Tetragonal MgLiCuSnS4 from first principles

MgLiCuSnS4 was modelled from MgCu2SnS4 (I-42m; itself a constructed crystal) by replacing 50% of the Cu by Li in an ordered pattern.

HSE06: hybrid DFT (our DFT code), gave the structure
r2SCAN: meta-GGA DFT (our DFT code), relaxed for itself
LDA+U: plane-wave DFT (VASP; U = 5.2 eV on Cu d), at the HSE06 geometry

Computing times, on virtual CPUs of a shared Intel Xeon server
Method | k-points | One run
HSE06 (our DFT code) | 4×4×4 | 1.8 min on 2 CPUs
r2SCAN (our DFT code) | 7×7×7 | 3.2 min on 1 CPU
LDA+U (VASP) | 7×7×7 | not given
mBJ (VASP) | 7×7×7 | not given
TPSSh (VASP) | 3×3×3 | not given
One run is the wall time to compute the 8-atom cell from scratch, at fixed geometry with those k-points, plus any analysis of its bands, orbitals and charges, which differs between methods. Semilocal runs correct the energies, forces and stresses of HSE06 (our DFT code) and TPSSh (VASP) for a coarse k-mesh, and a single run's time leaves them out.

The formation energy's elemental references include the S8 molecule.

The crystal is tetragonal (I-4). Its primitive cell in POSCAR format:
MgLiCuSnS4
1.0
-2.7826 2.7826 5.5376
2.7826 -2.7826 5.5376
2.7826 2.7826 -5.5376
Mg S Li Cu Sn
1 4 1 1 1
Direct
0 0 0
0.1193 0.6111 0.9893
0.3889 0.3782 0.5082
0.6218 0.13 0.0107
0.87 0.8807 0.4918
0.25 0.75 0.5
0.75 0.25 0.5
0.5 0.5 0

Li has 4 S at 2.41 Å; Mg has 4 S at 2.46 Å; Cu has 4 S at 2.34 Å.

At 0 K, HSE06 finds no imaginary vibration at the zone centre.

Property | HSE06 | r2SCAN | LDA+U
Band gap (eV) | 2.29 | 1.33 | 1.36
Formation energy (eV/atom) | −0.952 | −0.991 | n/a
Volume per atom (Å³) | 21.44 | 21.29 | n/a
Harmonic-mean electron mass (m_e) | n/a | 0.289 | n/a
Harmonic-mean hole mass (m_e) | n/a | 0.95 | n/a

In HSE06 the gap is direct. PBEsol in our DFT code disagrees on the harmonic-mean hole mass, giving 0.64 m_e.